Relaxed structures from a DFT study of SiCl3 adsorbed on Ni-terminated δ-Ni2Si(100) (axes b < a < c)

They can include metastable forms and reference structures, such as a clean host or a free molecule. Learned potentials proposed many of the starting structures, and made any amorphous part.

A slab (Cl3Ni48Si25), relaxed in rev-vdW-DF2 with the first 32 atoms held:
76
Lattice="10.2355 0 0 -0.551 10.2207 0 0 0 22.5" pbc="T T F"
Ni 0.311 1.679 6
Ni 7.85 4.234 6
Ni 5.154 6.789 6
Ni 2.457 9.344 6
Ni 4.737 0.949 6.646
Ni 2.041 3.504 6.646
Ni 9.58 6.059 6.646
Ni 6.883 8.614 6.646
Si 9.008 0.055 6.872
Si 6.311 2.61 6.872
Si 3.615 5.165 6.872
Si 0.918 7.72 6.872
Si 2.542 1.332 7.232
Si -0.155 3.887 7.232
Si 7.384 6.443 7.232
Si 4.687 8.998 7.232
Ni 8.507 2.226 7.459
Ni 5.81 4.782 7.459
Ni 3.114 7.337 7.459
Ni 0.417 9.892 7.459
Ni 6.777 0.401 8.104
Ni 4.081 2.956 8.104
Ni 1.384 5.511 8.104
Ni 8.923 8.067 8.104
Ni 0.762 2.154 8.508
Ni 8.3 4.709 8.508
Ni 5.604 7.264 8.508
Ni 2.907 9.819 8.508
Ni 9.268 0.329 9.154
Ni 6.571 2.884 9.154
Ni 3.874 5.439 9.154
Ni 1.178 7.994 9.154
Si 4.997 1.222 9.339
Si 2.304 3.771 9.335
Si 9.839 6.332 9.326
Si 7.135 8.891 9.335
Si 8.732 2.467 9.784
Si 6.038 5.02 9.784
Si 3.344 7.576 9.777
Si 0.644 10.135 9.777
Ni 2.779 1.579 9.927
Ni 0.079 4.143 9.913
Ni 7.627 6.69 9.913
Ni 4.921 9.247 9.927
Ni 7.196 0.851 10.539
Ni 4.507 3.398 10.539
Ni 1.823 5.926 10.58
Ni 9.313 8.527 10.58
Ni 0.352 1.725 11.037
Ni 5.198 6.832 11.037
Ni 2.505 9.395 11.042
Ni 7.877 4.263 11.05
Ni 4.728 0.938 11.569
Ni 2.019 3.492 11.575
Ni 9.554 6.032 11.572
Ni 6.873 8.592 11.575
Si 0.919 7.721 11.937
Ni 8.485 2.192 12.236
Si -0.161 3.835 12.206
Ni 5.777 4.757 12.236
Si 3.545 5.084 12.218
Si 7.332 6.434 12.206
Ni 3.119 7.308 12.218
Ni 0.388 9.896 12.218
Si 8.379 10.202 12.218
Si 2.538 1.325 12.26
Si 6.253 2.548 12.279
Si 4.681 8.993 12.26
Ni 6.741 0.371 12.898
Ni 4.052 2.918 12.898
Ni 1.279 5.53 12.983
Ni 8.947 7.963 12.983
Si 9.682 6.167 14.204
Cl 8.429 4.845 15.19
Cl 1.365 5.804 15.264
Cl 9.217 8.063 15.264

A slab (Cl3Ni48Si25), relaxed in rev-vdW-DF2 with the first 32 atoms held:
76
Lattice="10.2355 0 0 -0.551 10.2207 0 0 0 22.5" pbc="T T F"
Ni 0.311 1.679 6
Ni 7.85 4.234 6
Ni 5.154 6.789 6
Ni 2.457 9.344 6
Ni 4.737 0.949 6.646
Ni 2.041 3.504 6.646
Ni 9.58 6.059 6.646
Ni 6.883 8.614 6.646
Si 9.008 0.055 6.872
Si 6.311 2.61 6.872
Si 3.615 5.165 6.872
Si 0.918 7.72 6.872
Si 2.542 1.332 7.232
Si -0.155 3.887 7.232
Si 7.384 6.443 7.232
Si 4.687 8.998 7.232
Ni 8.507 2.226 7.459
Ni 5.81 4.782 7.459
Ni 3.114 7.337 7.459
Ni 0.417 9.892 7.459
Ni 6.777 0.401 8.104
Ni 4.081 2.956 8.104
Ni 1.384 5.511 8.104
Ni 8.923 8.067 8.104
Ni 0.762 2.154 8.508
Ni 8.3 4.709 8.508
Ni 5.604 7.264 8.508
Ni 2.907 9.819 8.508
Ni 9.268 0.329 9.154
Ni 6.571 2.884 9.154
Ni 3.874 5.439 9.154
Ni 1.178 7.994 9.154
Si 5.002 1.217 9.324
Si 2.295 3.783 9.324
Si 9.831 6.337 9.356
Si 7.147 8.881 9.356
Si 8.743 2.463 9.785
Si 6.043 5.027 9.766
Si 3.337 7.586 9.785
Si 0.647 10.134 9.79
Ni 2.79 1.594 9.904
Ni 0.076 4.137 9.928
Ni 7.615 6.686 9.949
Ni 4.925 9.242 9.928
Ni 7.216 0.819 10.531
Ni 1.778 5.972 10.531
Ni 9.344 8.511 10.543
Ni 4.529 3.43 10.611
Ni 0.374 1.722 11.046
Ni 7.849 4.254 11.033
Ni 5.174 6.789 11.033
Ni 2.497 9.409 11.047
Ni 4.714 0.943 11.554
Ni 2.036 3.48 11.554
Ni 9.54 6.016 11.589
Ni 6.842 8.572 11.589
Si 6.271 2.544 12.133
Si 3.551 5.121 12.133
Si 2.537 1.327 12.233
Ni 8.505 2.18 12.205
Ni 3.067 7.332 12.205
Ni 0.393 9.866 12.229
Si -0.167 3.865 12.26
Si 7.353 6.41 12.293
Si 0.827 7.643 12.284
Si 4.666 8.985 12.26
Si 8.385 10.18 12.284
Ni 5.785 4.755 12.385
Ni 6.734 0.379 12.879
Ni 1.364 5.467 12.879
Ni 8.877 8.017 12.906
Ni 4.05 2.924 13.001
Si 5.669 4.633 14.57
Cl 4.245 3.128 15.293
Cl 7.403 4.046 15.559
Cl 4.989 6.332 15.558

A slab (Cl3Ni48Si25), relaxed in rev-vdW-DF2 with the first 32 atoms held:
76
Lattice="10.2355 0 0 -0.551 10.2207 0 0 0 22.5" pbc="T T F"
Ni 0.311 1.679 6
Ni 7.85 4.234 6
Ni 5.154 6.789 6
Ni 2.457 9.344 6
Ni 4.737 0.949 6.646
Ni 2.041 3.504 6.646
Ni 9.58 6.059 6.646
Ni 6.883 8.614 6.646
Si 9.008 0.055 6.872
Si 6.311 2.61 6.872
Si 3.615 5.165 6.872
Si 0.918 7.72 6.872
Si 2.542 1.332 7.232
Si -0.155 3.887 7.232
Si 7.384 6.443 7.232
Si 4.687 8.998 7.232
Ni 8.507 2.226 7.459
Ni 5.81 4.782 7.459
Ni 3.114 7.337 7.459
Ni 0.417 9.892 7.459
Ni 6.777 0.401 8.104
Ni 4.081 2.956 8.104
Ni 1.384 5.511 8.104
Ni 8.923 8.067 8.104
Ni 0.762 2.154 8.508
Ni 8.3 4.709 8.508
Ni 5.604 7.264 8.508
Ni 2.907 9.819 8.508
Ni 9.268 0.329 9.154
Ni 6.571 2.884 9.154
Ni 3.874 5.439 9.154
Ni 1.178 7.994 9.154
Si 2.311 3.766 9.314
Si 9.822 6.329 9.29
Si 5.004 1.216 9.356
Si 7.128 8.892 9.366
Si 3.357 7.592 9.737
Si 8.737 2.471 9.785
Si 6.035 5.032 9.8
Si 0.646 10.149 9.773
Ni 2.787 1.577 9.93
Ni 0.1 4.147 9.883
Ni 7.601 6.687 9.942
Ni 4.926 9.244 9.965
Ni 7.199 0.85 10.541
Ni 4.527 3.385 10.536
Ni 9.28 8.544 10.541
Ni 1.88 5.952 10.599
Ni 0.364 1.76 11.037
Ni 7.906 4.272 11.048
Ni 2.51 9.349 11.031
Ni 5.062 6.832 11.109
Ni 2.047 3.511 11.545
Ni 9.575 6.022 11.517
Ni 4.715 0.926 11.591
Ni 6.86 8.544 11.618
Si 0.869 7.694 11.826
Ni 8.493 2.187 12.228
Si -0.16 3.863 12.193
Ni 5.82 4.761 12.217
Si 3.578 5.138 12.201
Ni 0.404 9.918 12.171
Si 8.369 10.184 12.223
Si 2.545 1.347 12.266
Si 6.255 2.534 12.281
Si 7.424 6.431 12.294
Si 4.649 8.966 12.308
Ni 2.995 7.353 12.51
Ni 6.738 0.352 12.896
Ni 4.059 2.956 12.889
Ni 1.328 5.467 12.981
Ni 9.025 8.038 12.953
Si 1.969 7.302 14.5
Cl 0.026 8.307 14.919
Cl 1.358 5.352 15.291
Cl 3.107 8.068 16.061

A slab (Cl3Ni48Si25), relaxed in rev-vdW-DF2 with the first 32 atoms held:
76
Lattice="10.2355 0 0 -0.551 10.2207 0 0 0 22.5" pbc="T T F"
Ni 0.311 1.679 6
Ni 7.85 4.234 6
Ni 5.154 6.789 6
Ni 2.457 9.344 6
Ni 4.737 0.949 6.646
Ni 2.041 3.504 6.646
Ni 9.58 6.059 6.646
Ni 6.883 8.614 6.646
Si 9.008 0.055 6.872
Si 6.311 2.61 6.872
Si 3.615 5.165 6.872
Si 0.918 7.72 6.872
Si 2.542 1.332 7.232
Si -0.155 3.887 7.232
Si 7.384 6.443 7.232
Si 4.687 8.998 7.232
Ni 8.507 2.226 7.459
Ni 5.81 4.782 7.459
Ni 3.114 7.337 7.459
Ni 0.417 9.892 7.459
Ni 6.777 0.401 8.104
Ni 4.081 2.956 8.104
Ni 1.384 5.511 8.104
Ni 8.923 8.067 8.104
Ni 0.762 2.154 8.508
Ni 8.3 4.709 8.508
Ni 5.604 7.264 8.508
Ni 2.907 9.819 8.508
Ni 9.268 0.329 9.154
Ni 6.571 2.884 9.154
Ni 3.874 5.439 9.154
Ni 1.178 7.994 9.154
Si 9.85 6.322 9.313
Si 7.125 8.884 9.29
Si 4.983 1.226 9.366
Si 2.307 3.771 9.355
Si 0.661 10.147 9.736
Si 8.736 2.484 9.773
Si 6.041 5.027 9.785
Si 3.338 7.588 9.8
Ni 0.091 4.132 9.93
Ni 7.639 6.702 9.883
Ni 4.905 9.242 9.942
Ni 2.78 1.578 9.966
Ni 7.135 0.878 10.542
Ni 4.503 3.405 10.541
Ni 1.83 5.941 10.536
Ni 9.419 8.508 10.6
Ni 0.364 1.682 11.031
Ni 7.904 4.316 11.037
Ni 5.208 6.827 11.049
Ni 2.364 9.387 11.11
Ni 9.587 6.066 11.544
Ni 6.879 8.577 11.517
Ni 4.714 0.877 11.619
Ni 2.018 3.481 11.59
Si 8.959 0.029 11.83
Ni 8.493 2.252 12.17
Si 6.223 2.517 12.224
Ni 5.797 4.741 12.227
Si 7.378 6.417 12.193
Ni 3.123 7.316 12.218
Si 0.881 7.692 12.203
Si 2.502 1.3 12.31
Si -0.152 3.902 12.265
Si 3.559 5.089 12.278
Si 4.728 8.985 12.294
Ni 0.298 9.907 12.516
Ni 4.04 2.906 12.895
Ni 1.363 5.51 12.888
Ni 6.88 0.371 12.954
Ni 8.867 8.02 12.98
Si 9.505 9.842 14.507
Cl 8.115 0.631 14.925
Cl 8.885 7.891 15.288
Cl 0.955 0.368 16.079

A slab (Cl3Ni48Si25), relaxed in rev-vdW-DF2 with the first 32 atoms held:
76
Lattice="10.2355 0 0 -0.551 10.2207 0 0 0 22.5" pbc="T T F"
Ni 0.311 1.679 6
Ni 7.85 4.234 6
Ni 5.154 6.789 6
Ni 2.457 9.344 6
Ni 4.737 0.949 6.646
Ni 2.041 3.504 6.646
Ni 9.58 6.059 6.646
Ni 6.883 8.614 6.646
Si 9.008 0.055 6.872
Si 6.311 2.61 6.872
Si 3.615 5.165 6.872
Si 0.918 7.72 6.872
Si 2.542 1.332 7.232
Si -0.155 3.887 7.232
Si 7.384 6.443 7.232
Si 4.687 8.998 7.232
Ni 8.507 2.226 7.459
Ni 5.81 4.782 7.459
Ni 3.114 7.337 7.459
Ni 0.417 9.892 7.459
Ni 6.777 0.401 8.104
Ni 4.081 2.956 8.104
Ni 1.384 5.511 8.104
Ni 8.923 8.067 8.104
Ni 0.762 2.154 8.508
Ni 8.3 4.709 8.508
Ni 5.604 7.264 8.508
Ni 2.907 9.819 8.508
Ni 9.268 0.329 9.154
Ni 6.571 2.884 9.154
Ni 3.874 5.439 9.154
Ni 1.178 7.994 9.154
Si 9.848 6.329 9.334
Si 7.133 8.883 9.295
Si 4.989 1.229 9.351
Si 2.307 3.777 9.362
Si 8.749 2.495 9.732
Si 6.05 5.013 9.801
Si 3.347 7.582 9.791
Si 0.654 10.144 9.763
Ni 2.773 1.579 9.946
Ni 0.085 4.14 9.93
Ni 7.629 6.688 9.906
Ni 4.923 9.26 9.921
Ni 4.497 3.402 10.541
Ni 1.813 5.937 10.531
Ni 7.205 0.96 10.577
Ni 9.402 8.501 10.593
Ni 0.28 1.702 11.012
Ni 5.19 6.809 11.05
Ni 7.894 4.164 11.104
Ni 2.431 9.37 11.059
Ni 6.848 8.56 11.511
Ni 4.705 0.906 11.583
Ni 1.995 3.451 11.593
Ni 9.534 6.047 11.569
Si 8.931 0.001 11.896
Si -0.186 3.877 12.245
Ni 5.782 4.739 12.233
Si 7.363 6.412 12.23
Ni 3.084 7.284 12.213
Si 0.848 7.653 12.211
Si 4.651 8.957 12.245
Si 2.513 1.295 12.285
Si 6.257 2.521 12.261
Si 3.538 5.066 12.29
Ni 0.357 9.892 12.376
Ni 8.518 2.168 12.56
Ni 6.754 0.299 12.862
Ni 4.045 2.896 12.897
Ni 1.334 5.478 12.879
Ni 8.838 8.065 12.974
Si -0.242 10.12 14.456
Cl 9.23 1.617 14.828
Cl 8.728 8.533 15.259
Cl 1.712 0.095 15.973
